Relaxed structures from a DFT study of an O vacancy holding one H in amorphous In-Ga-Zn oxide (In:Ga:Zn = 2:1:3)

They can include metastable forms and reference structures, such as a clean host or a free molecule. Learned potentials proposed many of the starting structures, and made any amorphous part.

A periodic cell (Ga12In24O90Zn36), relaxed in r2SCAN:
162
Lattice="12.759 0 0 0 12.759 0 0 0 12.759" pbc="T T T"
Zn 9.316 0.434 0.194
O 3.328 2.054 0.193
O 0.805 2.984 0.151
Zn 4.678 3.448 0.163
O 7.209 4.673 0.189
O 10.042 3.845 0.287
O 5.747 0.546 0.386
Ga 12.107 9.143 0.526
Zn 1.196 11.61 0.567
O 3.47 4.9 0.72
Zn 10.663 5.748 0.684
Ga 8.335 3.395 0.848
O 10.903 10.549 0.81
Zn 11.76 2.766 0.871
Zn 6.576 11.545 0.897
In 1.338 4.843 1.129
O 0.918 9.797 1.134
O 5.905 7.092 1.242
O 5.341 10.02 1.263
O 11.393 7.72 1.423
Zn 2.217 8.471 1.355
Zn 1.963 1.92 1.625
O 12.068 4.78 1.696
O 1.051 0.243 1.841
Zn 6.278 5.286 1.805
Zn 9.433 8.014 1.798
O 9.157 6.119 1.924
O 5.388 3.434 2.039
O 9.25 12.575 2.044
O 1.596 6.741 2.165
In 5.826 1.372 2.365
Ga 10.156 11.053 2.431
O 8.085 2.514 2.461
Zn 5.622 8.488 2.514
Zn 4.29 10.897 2.571
O 11.473 2.073 2.747
O 1.756 3.588 2.902
Zn 12.5 7.257 2.916
O 9.239 9.536 2.948
O 5.909 12.023 2.866
O 3.675 1.385 2.954
Zn 9.669 1.408 3.003
O 3.493 8.577 2.957
Zn 12.626 0.558 3.302
In 3.774 3.567 3.374
Ga 2.932 6.837 3.413
In 11.725 4.079 3.606
Ga 8.826 5.718 3.624
O 7.093 5.034 3.691
O 2.86 11.225 3.692
O 11.309 11.648 3.823
O 4.187 5.616 3.902
O 0.239 8.889 3.905
Ga 2.887 0.261 4.168
O 6.471 8.251 4.223
O 12.144 6.014 4.301
O 6.288 1.518 4.454
O 9.662 4.28 4.533
Zn 5.998 6.388 4.504
In 7.829 3.009 4.619
In 2.156 9.456 4.667
O 1.284 0.939 4.828
Ga 11.952 10.074 4.772
O 9.197 7.009 4.851
In 8.456 8.961 4.856
In 6.14 12.141 4.939
O 9.398 1.394 4.989
O 2.287 7.227 5.107
O 8.009 11.152 5.157
O 12.335 3.255 5.351
O 3.59 3.175 5.473
O 4.079 0.103 5.614
In 9.845 12.104 5.562
O 10.408 9.842 5.733
In 1.535 3.083 5.782
O 0.565 10.751 5.796
Zn 10.904 2.191 6.025
Zn 3.563 5.845 6.037
In 0.478 6.401 5.961
Zn 9.953 5.745 6.098
O 5.529 10.34 6.245
In 5.186 1.949 6.321
O 6.745 3.364 6.381
O 5.368 6.433 6.378
Zn 0.692 12.61 6.356
O 11.545 0.299 6.503
Zn 5.754 8.398 6.58
O 2.815 9.578 6.653
O 1.966 5.133 6.867
O 7.79 8.684 6.937
O 6.33 0.052 7.064
In 3.834 11.315 7.097
Zn 6.602 5.062 7.204
O 11.518 5.6 7.158
O 12.757 8.069 7.172
In 7.397 10.858 7.261
O 8.51 5.528 7.537
Zn 10.413 9.69 7.727
In 1 9.822 7.721
O 9.386 11.512 7.67
O 0.903 2.711 7.758
O 10.526 2.634 7.884
O 1.991 12.276 7.866
O 4.348 1.812 8.303
Ga 11.76 6.983 8.318
Zn 8.269 7.362 8.334
Zn 9.344 4.032 8.434
In 11.067 12.614 8.488
O 5.294 8.231 8.596
O 11.956 10.637 8.597
O 10.239 7.949 8.717
In 2.22 1.48 8.786
Ga 12.111 2.709 8.832
Zn 5.521 0.259 8.878
O 5.634 4.985 8.932
Zn 1.897 5.125 8.88
O 7.188 10.363 9.236
O 4.356 11.221 9.198
O 12.634 1.018 9.447
Ga 4.875 6.649 9.389
Zn 4.533 3.375 9.548
O 0.304 6.361 9.468
Ga 5.503 9.774 9.619
O 1.761 9.557 9.668
O 3.067 6.482 9.799
O 2.564 3.512 9.875
O 6.838 0.346 10.165
O 8.724 3.728 10.201
O 10.139 0.007 10.3
O 7.895 6.933 10.305
In 8.372 11.698 10.295
O 11.591 3.575 10.378
In 2.241 11.45 10.377
O 2.709 0.715 10.643
Zn 11.771 10.398 10.565
O 9.815 9.97 10.693
In 7.051 4.835 10.816
In 1.269 7.835 10.785
In 9.828 7.826 10.904
Zn 12.344 5.262 11.033
Zn 11.991 0.446 11.236
O 5.584 3.207 11.182
O 5.408 6.339 11.201
Ga 9.982 2.954 11.372
O 5.635 9.312 11.364
Zn 2.076 2.577 11.535
O 12.196 8.697 11.473
O 0.324 11.639 11.454
Zn 6.611 1.543 11.589
O 10.735 6.152 11.566
In 3.428 6.195 11.949
O 1.197 5.948 11.986
In 6.74 7.712 12.166
O 10.914 1.497 12.35
O 8.324 2.01 12.337
O 2.889 8.206 12.288
Zn 3.919 0.344 12.391
O 3.086 11.354 12.382
Zn 4.139 9.727 12.471
O 8.095 11.653 12.457
Zn 9.272 10.168 12.581
O 8.654 8.34 12.745

A periodic cell (Ga12HIn24O89Zn36, charge +1), relaxed in r2SCAN:
162
Lattice="12.759 0 0 0 12.759 0 0 0 12.759" pbc="T T T"
O 9.992 3.56 0.062
O 3.132 2.075 0.191
Zn 4.56 3.421 0.189
O 7.254 4.596 0.217
Zn 9.243 0.235 0.458
O 5.592 0.496 0.505
Zn 10.633 5.458 0.53
Ga 12.068 9.181 0.571
Zn 1.295 11.551 0.573
O 3.448 4.929 0.707
Zn 11.678 2.672 0.768
Ga 8.351 3.293 0.86
O 10.88 10.576 0.89
Zn 6.514 11.507 0.942
In 1.29 4.822 1.021
O 0.927 9.755 1.109
O 6.107 7.105 1.265
Zn 2.226 8.421 1.326
O 5.33 9.976 1.306
O 11.453 7.692 1.403
O 12.033 4.646 1.636
O 0.938 0.257 1.721
Zn 2.036 1.793 1.772
Zn 6.295 5.247 1.786
O 9.249 6.033 1.811
Zn 9.523 7.95 1.752
O 5.368 3.378 2.018
O 1.598 6.7 2.152
O 9.143 12.49 2.297
In 5.793 1.327 2.439
O 8.148 2.493 2.508
Zn 5.69 8.466 2.544
Ga 10.124 10.981 2.538
Zn 4.273 10.833 2.618
O 11.499 2.029 2.71
O 1.748 3.531 2.738
Zn 12.519 7.273 2.913
O 3.489 8.578 2.94
O 5.87 11.977 2.944
O 3.645 1.363 3.044
O 9.243 9.425 2.959
Zn 9.722 1.376 3.093
Zn 12.624 0.487 3.303
In 3.749 3.595 3.329
Ga 2.962 6.826 3.375
Ga 8.866 5.692 3.519
In 11.764 4.038 3.583
O 7.129 5.029 3.649
O 2.839 11.217 3.721
O 4.236 5.608 3.816
O 11.316 11.626 3.887
O 0.245 8.86 4.024
Ga 2.889 0.218 4.283
O 12.219 5.982 4.265
O 6.454 8.243 4.303
O 6.33 1.493 4.483
O 9.693 4.306 4.519
Zn 6.029 6.351 4.507
In 7.883 3.007 4.623
O 9.208 7.003 4.749
In 2.179 9.438 4.686
O 1.263 0.913 4.839
In 8.49 8.956 4.89
Ga 11.98 10.092 4.887
In 6.185 12.103 4.991
O 9.46 1.456 5.083
O 2.392 7.188 5.101
O 8.066 11.141 5.212
O 12.371 3.31 5.368
O 3.623 3.279 5.457
O 4.092 0.101 5.708
In 9.877 12.152 5.668
In 1.562 3.043 5.8
O 10.424 9.862 5.834
In 0.565 6.48 5.88
O 0.579 10.868 5.852
Zn 3.585 5.681 6.018
Zn 9.784 5.742 6.055
Zn 10.963 2.264 6.161
In 5.232 1.982 6.283
O 5.564 10.322 6.289
O 6.799 3.384 6.369
O 5.366 6.37 6.377
Zn 0.633 12.75 6.524
Zn 5.795 8.356 6.556
O 11.476 0.406 6.701
O 2.793 9.533 6.673
O 1.896 5.083 6.86
O 7.842 8.658 6.972
O 6.425 0.047 7.081
O 11.466 5.711 7.1
O 12.737 8.113 7.091
In 3.848 11.238 7.133
Zn 6.645 5.07 7.211
In 7.448 10.824 7.31
H 11.444 4.751 7.41
O 0.948 2.214 7.6
O 8.545 5.562 7.593
In 0.98 9.893 7.731
O 9.39 11.588 7.76
O 10.88 3.263 7.874
Zn 10.411 9.822 7.859
O 2.03 12.178 7.992
O 4.49 1.844 8.273
Ga 11.823 7.108 8.332
Zn 8.288 7.405 8.427
Zn 9.292 4.049 8.574
O 5.452 8.188 8.616
O 11.975 10.798 8.617
In 10.951 -0.001 8.717
In 2.448 1.435 8.742
Zn 5.602 0.264 8.818
O 10.303 8.021 8.846
Zn 1.876 5.13 8.903
Ga 12.445 2.988 8.979
O 5.752 4.959 8.97
O 4.348 11.101 9.219
O 7.247 10.4 9.297
O 0.342 6.45 9.432
Ga 4.95 6.62 9.386
Zn 4.589 3.417 9.538
O 12.39 1.228 9.676
O 1.612 9.533 9.713
Ga 5.581 9.745 9.654
O 2.634 3.454 9.757
O 3.159 6.403 9.753
O 9.497 0.836 9.992
O 8.629 3.561 10.241
In 2.338 11.4 10.331
O 6.464 0.182 10.42
O 8.045 6.854 10.37
In 8.254 11.9 10.381
O 2.715 0.705 10.648
Zn 11.899 10.467 10.565
O 9.948 10.618 10.628
In 7.05 4.787 10.878
Zn 12.587 4.837 10.907
In 1.179 7.827 10.854
In 10.052 7.564 10.982
O 5.516 3.209 11.245
O 5.482 6.346 11.218
Ga 9.534 2.25 11.284
Zn 2.001 2.563 11.434
O 10.995 5.833 11.446
O 5.71 9.273 11.4
Zn 12.289 0.537 11.474
O 12.008 8.704 11.487
O 0.444 11.649 11.467
Zn 6.378 1.516 11.721
O 1.268 5.955 11.914
In 3.466 6.207 11.902
In 6.87 7.706 12.156
O 0.454 3.257 12.343
O 2.901 8.211 12.26
Zn 3.833 0.36 12.387
O 10.802 1.154 12.416
Zn 9.387 10.192 12.431
O 3.123 11.314 12.37
O 8.133 1.764 12.497
Zn 4.19 9.696 12.476
O 8.87 8.328 12.617
O 8.045 11.563 12.553

A periodic cell (Ga12HIn24O89Zn36, charge +1), relaxed in HSE06:
162
Lattice="12.759 0 0 0 12.759 0 0 0 12.759" pbc="T T T"
O 10 3.557 0.067
O 3.149 2.062 0.173
Zn 4.557 3.425 0.209
O 7.256 4.571 0.224
Zn 9.248 0.233 0.455
O 5.586 0.495 0.521
Zn 10.644 5.448 0.562
Ga 12.055 9.178 0.576
Zn 1.291 11.542 0.553
O 3.451 4.946 0.672
Zn 11.684 2.674 0.766
Ga 8.37 3.29 0.868
O 10.865 10.563 0.898
Zn 6.506 11.507 0.947
In 1.302 4.825 1.017
O 0.923 9.742 1.077
O 6.163 7.117 1.248
Zn 2.218 8.408 1.32
O 5.318 9.979 1.306
O 11.448 7.7 1.419
O 0.953 0.246 1.718
O 12.053 4.649 1.658
Zn 9.515 7.964 1.73
Zn 2.049 1.787 1.753
Zn 6.331 5.254 1.783
O 9.245 6.046 1.82
O 5.35 3.362 2.047
O 1.601 6.694 2.156
O 9.159 12.5 2.293
In 5.71 1.299 2.456
O 8.206 2.538 2.528
Zn 5.721 8.467 2.523
Ga 10.107 10.978 2.539
Zn 4.267 10.806 2.646
O 11.514 2.034 2.711
O 1.779 3.533 2.702
Zn 12.522 7.269 2.924
O 3.481 8.578 2.938
O 9.218 9.43 2.954
O 5.846 11.965 2.97
O 3.619 1.346 3.06
Zn 9.737 1.38 3.102
Zn 12.642 0.491 3.297
In 3.741 3.597 3.349
Ga 2.95 6.84 3.385
Ga 8.863 5.7 3.525
In 11.759 4.036 3.59
O 7.126 5.048 3.647
O 2.832 11.205 3.749
O 4.199 5.61 3.857
O 11.296 11.621 3.892
O 0.238 8.881 4.009
Ga 2.883 0.204 4.308
O 12.228 5.972 4.278
O 6.461 8.245 4.296
O 6.329 1.483 4.466
O 9.691 4.315 4.519
Zn 6.018 6.357 4.514
In 7.881 3.001 4.608
In 2.151 9.446 4.692
O 9.198 7.005 4.757
O 1.26 0.891 4.859
In 8.49 8.955 4.887
Ga 11.968 10.095 4.881
In 6.194 12.101 5
O 9.459 1.457 5.088
O 2.361 7.213 5.101
O 8.066 11.142 5.213
O 3.598 3.206 5.442
O 12.388 3.288 5.351
O 4.104 0.081 5.716
In 9.871 12.158 5.664
In 1.56 3.028 5.821
O 10.415 9.843 5.815
In 0.556 6.468 5.889
O 0.559 10.851 5.865
Zn 3.569 5.765 6.024
Zn 9.785 5.738 6.055
Zn 10.973 2.256 6.173
In 5.229 1.971 6.261
O 6.776 3.383 6.327
O 5.573 10.33 6.31
O 5.372 6.38 6.388
Zn 0.612 12.733 6.543
Zn 5.822 8.362 6.573
O 11.455 0.396 6.72
O 2.778 9.544 6.668
O 1.903 5.09 6.847
O 7.859 8.671 6.979
O 6.448 0.056 7.069
O 11.463 5.71 7.117
O 12.738 8.098 7.091
In 3.845 11.226 7.136
Zn 6.641 5.049 7.213
In 7.455 10.828 7.308
H 11.428 4.752 7.426
O 0.962 2.213 7.618
O 8.541 5.552 7.592
In 0.974 9.874 7.73
O 9.39 11.575 7.726
Zn 10.418 9.81 7.826
O 10.886 3.285 7.867
O 2.042 12.182 7.992
O 4.501 1.851 8.252
Ga 11.831 7.105 8.339
Zn 8.31 7.39 8.425
Zn 9.295 4.044 8.587
O 5.478 8.188 8.632
O 11.971 10.778 8.595
In 2.474 1.435 8.73
In 10.9 12.725 8.73
Zn 5.636 0.29 8.8
Zn 1.887 5.133 8.901
O 10.313 8.009 8.872
Ga 12.437 2.967 8.986
O 5.771 4.959 8.98
O 4.336 11.083 9.209
O 7.237 10.456 9.298
O 0.356 6.47 9.437
Ga 4.977 6.619 9.394
Zn 4.603 3.415 9.54
O 12.326 1.205 9.655
O 2.65 3.448 9.746
O 3.189 6.391 9.743
O 1.582 9.535 9.719
Ga 5.589 9.757 9.65
O 9.445 0.87 9.964
O 8.629 3.582 10.259
In 2.329 11.402 10.314
O 6.426 0.201 10.436
O 8.052 6.841 10.383
In 8.222 11.946 10.403
Zn 11.922 10.446 10.54
O 2.696 0.701 10.624
O 9.985 10.778 10.62
In 7.044 4.782 10.897
Zn 12.598 4.824 10.915
In 1.159 7.835 10.871
In 10.053 7.51 10.992
O 5.492 6.349 11.224
Ga 9.526 2.253 11.284
O 5.518 3.217 11.255
Zn 12.263 0.516 11.449
Zn 2.014 2.573 11.426
O 5.72 9.271 11.389
O 11.012 5.819 11.473
O 11.985 8.7 11.491
O 0.446 11.649 11.452
Zn 6.382 1.53 11.747
O 1.274 5.968 11.913
In 3.463 6.217 11.878
In 6.884 7.716 12.135
O 2.899 8.207 12.252
O 3.123 11.309 12.335
Zn 3.838 0.35 12.356
O 10.794 1.162 12.395
O 0.481 3.259 12.37
Zn 9.415 10.214 12.378
O 8.139 1.767 12.507
Zn 4.195 9.694 12.462
O 8.886 8.35 12.576
O 8.042 11.561 12.553

A periodic cell (Ga12HIn24O89Zn36, charge +1), relaxed in r2SCAN:
162
Lattice="12.759 0 0 0 12.759 0 0 0 12.759" pbc="T T T"
O 9.987 3.58 0.004
O 3.174 2.08 0.211
Zn 4.612 3.444 0.182
O 7.248 4.624 0.188
Zn 10.659 5.48 0.434
Zn 9.192 0.233 0.457
O 5.6 0.512 0.489
O 3.412 4.917 0.631
Ga 12.07 9.201 0.566
Zn 1.249 11.591 0.571
Ga 8.35 3.326 0.836
Zn 11.521 2.562 0.857
O 10.865 10.579 0.904
Zn 6.475 11.509 0.947
In 1.311 4.945 1.061
O 0.918 9.795 1.123
O 6.066 7.1 1.253
Zn 2.242 8.49 1.34
O 5.29 9.972 1.288
O 11.466 7.678 1.357
O 12.074 4.499 1.475
O 0.906 0.299 1.724
Zn 2.04 1.806 1.774
Zn 6.316 5.263 1.783
O 9.336 5.963 1.845
Zn 9.533 7.895 1.761
O 5.36 3.413 2.022
O 1.602 6.765 2.141
O 9.095 12.457 2.294
In 5.784 1.342 2.423
O 8.139 2.514 2.484
Zn 5.692 8.474 2.526
Zn 4.241 10.814 2.627
Ga 10.115 10.972 2.558
O 1.759 3.569 2.684
O 11.439 2.004 2.761
Zn 12.502 7.348 2.907
O 5.837 11.978 2.923
O 3.639 1.377 3.018
O 3.476 8.611 2.959
O 9.281 9.387 2.976
Zn 9.651 1.339 3.109
Zn 12.609 0.473 3.327
In 3.747 3.611 3.347
Ga 2.934 6.872 3.408
In 11.749 4.039 3.517
O 7.133 5.046 3.645
Ga 8.886 5.686 3.556
O 2.801 11.234 3.712
O 4.191 5.636 3.846
O 11.299 11.639 3.889
O 0.201 8.915 3.977
O 12.275 5.952 4.149
Ga 2.885 0.238 4.263
O 6.463 8.242 4.272
O 6.324 1.495 4.461
O 9.707 4.279 4.517
Zn 6.015 6.358 4.498
In 7.869 3.017 4.617
In 2.119 9.474 4.716
O 1.26 0.934 4.825
O 9.228 6.98 4.792
In 8.492 8.933 4.899
Ga 11.942 10.094 4.904
In 6.171 12.106 4.97
O 9.417 1.453 5.084
O 2.296 7.227 5.106
O 8.049 11.145 5.199
O 12.364 3.315 5.31
O 3.593 3.206 5.431
O 4.089 0.102 5.676
In 9.849 12.161 5.67
In 1.544 3.088 5.797
O 0.572 10.859 5.829
In 0.455 6.442 5.896
O 10.391 9.905 5.856
Zn 10.966 2.28 6.102
Zn 9.918 5.717 6.09
Zn 3.545 5.844 6.051
In 5.215 1.969 6.279
O 6.758 3.396 6.342
O 5.55 10.338 6.267
O 5.361 6.403 6.37
Zn 5.784 8.382 6.549
Zn 0.64 12.723 6.462
O 11.505 0.39 6.606
O 2.777 9.571 6.688
O 1.917 5.12 6.846
O 7.805 8.665 6.949
O 12.728 8.225 7.023
O 6.383 0.057 7.076
O 11.529 5.757 7.088
In 3.84 11.268 7.118
Zn 6.654 5.083 7.188
In 7.433 10.844 7.293
O 0.908 2.398 7.635
O 8.554 5.536 7.579
In 0.953 9.94 7.753
O 9.361 11.655 7.792
Zn 10.414 9.918 7.89
O 2.002 12.241 7.942
O 10.693 2.79 7.985
Ga 11.761 7.179 8.206
O 4.437 1.843 8.263
Zn 8.304 7.396 8.377
Zn 9.324 4.01 8.491
In 10.953 0.215 8.636
O 5.384 8.21 8.587
In 2.362 1.471 8.726
O 11.95 10.919 8.659
Zn 5.554 0.264 8.832
O 10.261 8.1 8.769
Ga 12.324 3.064 8.927
O 5.749 4.968 8.943
Zn 1.886 5.183 8.851
O 4.335 11.141 9.204
O 7.219 10.36 9.266
O 0.337 6.609 9.355
Ga 4.957 6.63 9.365
Zn 4.601 3.415 9.497
Ga 5.537 9.751 9.63
O 12.452 1.31 9.673
O 3.149 6.433 9.712
O 1.644 9.578 9.705
O 2.63 3.508 9.754
O 9.525 0.711 10.081
O 8.635 3.535 10.195
O 7.996 6.915 10.337
In 2.31 11.438 10.338
O 6.52 0.166 10.379
In 8.274 11.791 10.361
Zn 12.37 5.149 10.543
O 2.798 0.714 10.607
Zn 11.823 10.562 10.596
O 9.851 10.277 10.697
In 7.08 4.802 10.833
In 9.976 7.833 10.917
In 1.156 7.884 10.852
O 5.519 3.208 11.216
O 5.451 6.327 11.197
Ga 9.493 2.215 11.264
Zn 2.217 2.567 11.396
O 10.882 6.036 11.373
O 5.653 9.262 11.374
Zn 12.375 0.687 11.511
H 12.689 3.132 11.549
O 12.059 8.778 11.487
O 0.412 11.715 11.468
Zn 6.382 1.501 11.67
O 1.174 5.843 11.842
In 3.415 6.184 11.825
In 6.824 7.695 12.137
O 0.402 2.604 12.223
O 2.844 8.181 12.252
Zn 3.846 0.342 12.402
O 10.751 1.121 12.431
O 3.093 11.321 12.374
O 8.104 1.785 12.499
Zn 4.148 9.691 12.454
O 8.004 11.563 12.54
Zn 9.296 10.169 12.58
O 8.791 8.302 12.69

A periodic cell (Ga12HIn24O89Zn36, charge +1), relaxed in HSE06:
162
Lattice="12.759 0 0 0 12.759 0 0 0 12.759" pbc="T T T"
O 3.173 2.068 0.19
Zn 4.597 3.442 0.193
O 7.257 4.607 0.191
Zn 10.661 5.473 0.448
Zn 9.187 0.233 0.466
O 5.588 0.512 0.503
O 3.404 4.927 0.589
Ga 12.06 9.204 0.58
Zn 1.243 11.585 0.554
Zn 11.528 2.566 0.846
Ga 8.374 3.329 0.839
O 10.852 10.572 0.919
Zn 6.461 11.512 0.958
In 1.322 4.97 1.063
O 0.915 9.79 1.111
O 6.098 7.101 1.234
Zn 2.235 8.484 1.335
O 5.279 9.974 1.288
O 11.465 7.693 1.384
O 12.095 4.504 1.482
O 0.922 0.289 1.725
Zn 2.047 1.806 1.76
Zn 6.345 5.262 1.78
Zn 9.529 7.899 1.755
O 9.337 5.966 1.856
O 5.34 3.396 2.04
O 1.61 6.769 2.151
O 9.107 12.466 2.301
In 5.695 1.316 2.439
O 8.208 2.567 2.499
Zn 5.726 8.469 2.503
O 1.784 3.579 2.648
Ga 10.103 10.972 2.568
Zn 4.234 10.775 2.662
O 11.458 2.014 2.751
Zn 12.507 7.351 2.928
O 5.806 11.968 2.948
O 3.609 1.369 3.037
O 3.47 8.62 2.959
O 9.26 9.393 2.977
Zn 9.671 1.349 3.113
Zn 12.623 0.48 3.322
In 3.736 3.621 3.359
Ga 2.93 6.894 3.42
In 11.755 4.041 3.517
O 7.134 5.059 3.642
Ga 8.887 5.684 3.562
O 2.798 11.224 3.749
O 4.167 5.642 3.864
O 11.286 11.637 3.897
O 0.196 8.932 3.986
O 12.305 5.938 4.157
Ga 2.878 0.227 4.288
O 6.473 8.241 4.262
O 6.323 1.488 4.438
O 9.714 4.285 4.521
Zn 6.009 6.362 4.504
In 7.87 3.013 4.596
In 2.096 9.483 4.731
O 1.258 0.919 4.841
O 9.228 6.983 4.79
In 8.492 8.93 4.897
Ga 11.933 10.105 4.91
In 6.181 12.107 4.976
O 9.413 1.452 5.083
O 2.284 7.248 5.111
O 8.05 11.148 5.199
O 12.38 3.292 5.29
O 3.574 3.168 5.419
O 4.098 0.095 5.688
In 9.841 12.167 5.668
In 1.541 3.083 5.815
O 10.384 9.898 5.847
In 0.456 6.443 5.905
O 0.552 10.856 5.853
Zn 3.538 5.882 6.048
Zn 10.961 2.283 6.104
Zn 9.919 5.717 6.09
In 5.22 1.963 6.258
O 6.742 3.397 6.297
O 5.555 10.347 6.277
O 5.366 6.404 6.376
Zn 0.622 12.723 6.481
O 11.482 0.389 6.619
Zn 5.804 8.384 6.562
O 2.762 9.587 6.689
O 1.918 5.121 6.833
O 7.818 8.675 6.949
O 12.74 8.219 7.034
O 6.407 0.065 7.058
O 11.534 5.779 7.084
In 3.84 11.26 7.117
Zn 6.656 5.063 7.188
In 7.44 10.847 7.284
O 0.931 2.377 7.644
O 8.553 5.533 7.579
In 0.948 9.932 7.758
O 9.361 11.65 7.766
Zn 10.414 9.912 7.875
O 2.015 12.248 7.944
O 10.699 2.83 7.97
O 4.468 1.849 8.246
Ga 11.774 7.181 8.216
Zn 8.324 7.387 8.375
Zn 9.327 4.02 8.517
In 10.921 0.192 8.635
O 5.397 8.204 8.596
In 2.415 1.47 8.699
O 11.942 10.91 8.656
Zn 5.595 0.269 8.816
Zn 1.897 5.178 8.848
O 10.273 8.092 8.786
Ga 12.325 3.044 8.919
O 5.774 4.965 8.953
O 4.332 11.132 9.189
O 7.204 10.399 9.254
O 0.346 6.624 9.37
Ga 4.979 6.623 9.369
Zn 4.617 3.413 9.505
Ga 5.539 9.755 9.62
O 12.389 1.297 9.658
O 2.647 3.492 9.739
O 3.176 6.411 9.702
O 1.625 9.585 9.709
O 9.496 0.7 10.074
O 8.628 3.533 10.211
O 7.999 6.91 10.346
In 2.294 11.444 10.323
O 6.506 0.169 10.395
In 8.251 11.791 10.387
O 2.783 0.709 10.579
Zn 12.377 5.171 10.567
Zn 11.815 10.552 10.591
O 9.836 10.289 10.696
In 7.077 4.792 10.85
In 9.968 7.823 10.924
In 1.139 7.901 10.868
O 5.525 3.209 11.228
O 5.457 6.325 11.199
Ga 9.486 2.202 11.265
Zn 2.205 2.55 11.377
O 10.88 6.05 11.39
O 5.66 9.256 11.359
Zn 12.357 0.682 11.495
H 12.682 3.096 11.51
O 12.049 8.78 11.503
O 0.405 11.716 11.457
Zn 6.391 1.504 11.688
In 3.413 6.201 11.805
O 1.178 5.875 11.854
In 6.829 7.696 12.12
O 0.39 2.585 12.192
O 2.842 8.186 12.243
O 3.09 11.319 12.339
Zn 3.846 0.335 12.375
O 10.737 1.12 12.42
Zn 4.157 9.696 12.439
O 8.11 1.788 12.513
Zn 9.297 10.169 12.575
O 7.999 11.56 12.553
O 8.788 8.303 12.679
O 10 3.576 12.755

A periodic cell (Ga12HIn24O89Zn36, charge +1), relaxed in r2SCAN:
162
Lattice="12.759 0 0 0 12.759 0 0 0 12.759" pbc="T T T"
O 3.123 2.134 0.162
Zn 4.598 3.453 0.21
O 9.934 3.597 0.171
O 7.173 4.561 0.206
Zn 9.274 0.285 0.414
O 5.581 0.514 0.536
Zn 1.307 11.535 0.536
Zn 11.645 2.726 0.631
Ga 12.096 9.15 0.587
O 3.504 4.961 0.743
Zn 10.541 5.456 0.715
Ga 8.289 3.271 0.847
O 10.935 10.587 0.902
In 1.381 4.879 0.995
Zn 6.533 11.524 1.018
O 0.946 9.757 1.125
O 6.08 7.136 1.211
Zn 2.282 8.456 1.328
O 5.338 9.99 1.331
O 12.129 4.631 1.517
O 11.427 7.722 1.475
O 0.9 0.262 1.643
Zn 2.075 1.726 1.739
Zn 9.498 8.005 1.745
Zn 6.329 5.299 1.784
O 9.154 6.097 1.883
O 5.34 3.39 2.064
O 1.648 6.732 2.128
O 9.208 12.561 2.241
In 5.774 1.331 2.451
O 8.054 2.468 2.492
Zn 5.701 8.463 2.544
Ga 10.118 11.021 2.524
O 11.531 2.016 2.592
O 1.698 3.508 2.71
Zn 4.278 10.819 2.656
Zn 12.549 7.241 2.907
O 9.179 9.497 2.916
O 3.61 1.349 3.025
O 3.507 8.579 2.981
O 5.875 11.977 2.96
Zn 9.723 1.47 3.052
Zn 12.625 0.465 3.269
In 3.725 3.591 3.361
In 12.282 3.888 3.411
Ga 2.921 6.849 3.434
O 7.094 5.072 3.636
Ga 8.868 5.692 3.602
O 2.824 11.214 3.725
O 4.156 5.599 3.911
O 11.296 11.656 3.919
O 0.234 8.826 4.023
O 12.502 5.822 4.14
Ga 2.875 0.216 4.296
O 6.467 8.236 4.294
O 6.273 1.475 4.496
Zn 5.983 6.353 4.54
In 7.72 3.052 4.575
O 9.531 4.273 4.676
O 9.262 7.04 4.745
In 2.159 9.448 4.701
O 1.215 0.827 4.81
Ga 11.956 10.076 4.831
In 8.503 8.985 4.869
O 9.399 1.478 5.008
In 6.211 12.104 5.005
O 2.312 7.237 5.143
O 8.113 11.2 5.202
O 12.355 3.13 5.285
O 3.545 3.129 5.42
O 4.086 0.08 5.71
In 9.915 12.29 5.712
Zn 10.508 2.908 5.816
In 1.535 3.117 5.837
O 10.435 9.73 5.753
In 0.44 6.507 5.932
O 0.554 10.776 5.863
Zn 3.532 5.873 6.08
Zn 9.778 5.849 6.154
In 5.171 1.962 6.292
O 6.607 3.464 6.281
O 5.58 10.348 6.289
O 5.34 6.436 6.406
Zn 5.82 8.385 6.55
Zn 0.626 12.637 6.488
O 2.807 9.526 6.686
O 11.525 0.409 6.942
O 1.92 5.085 6.856
O 11.501 5.715 6.898
O 7.835 8.689 6.954
O 6.431 0.065 7.114
In 3.845 11.235 7.137
Zn 6.642 5.083 7.239
In 7.482 10.826 7.302
O 12.752 7.979 7.385
O 0.958 2.15 7.543
O 8.465 5.646 7.61
O 9.447 11.442 7.631
O 10.537 3.045 7.732
Zn 10.539 9.612 7.702
In 0.981 9.772 7.745
Ga 11.941 1.969 8.001
O 2.039 12.19 8.004
O 4.469 1.859 8.292
Ga 11.665 6.728 8.42
Zn 8.309 7.449 8.429
O 5.474 8.223 8.628
O 11.982 10.637 8.613
In 2.44 1.445 8.741
Zn 9.636 4.431 8.737
Zn 5.615 0.289 8.824
Zn 1.944 5.178 8.865
O 10.278 8.025 8.879
O 5.694 4.991 8.973
In 10.704 12.372 8.995
O 4.326 11.088 9.216
H 10.673 5.579 9.343
O 7.249 10.457 9.309
Ga 4.942 6.665 9.39
Zn 4.544 3.457 9.521
O 0.344 6.193 9.541
O 12.144 1.084 9.593
O 2.571 3.481 9.694
O 1.638 9.537 9.738
Ga 5.582 9.771 9.657
O 3.148 6.496 9.797
O 9.188 0.818 9.91
O 8.674 3.649 10.224
In 2.36 11.421 10.305
O 8.033 6.853 10.409
Zn 12.033 10.33 10.536
In 8.03 11.94 10.531
O 6.168 0.121 10.557
O 10.079 10.989 10.647
O 2.645 0.75 10.656
In 1.274 7.79 10.769
In 7.054 4.811 10.851
In 10.058 7.481 10.964
Ga 9.424 2.228 11.15
O 5.48 3.249 11.22
Zn 12.614 5.059 11.182
O 5.511 6.397 11.207
Zn 12.258 0.486 11.428
Zn 1.99 2.59 11.396
O 5.771 9.347 11.409
O 0.465 11.648 11.433
O 12.054 8.653 11.504
Zn 6.307 1.568 11.743
O 11.013 5.9 11.713
O 1.392 6.088 12.012
In 3.579 6.322 11.999
O 0.403 3.375 12.121
In 6.918 7.762 12.138
O 10.756 1.235 12.246
Zn 3.851 0.401 12.348
O 2.972 8.3 12.267
O 3.137 11.362 12.344
O 8.094 1.763 12.446
Zn 9.51 10.261 12.365
Zn 4.242 9.777 12.475
O 8.929 8.413 12.564
O 8.062 11.544 12.618
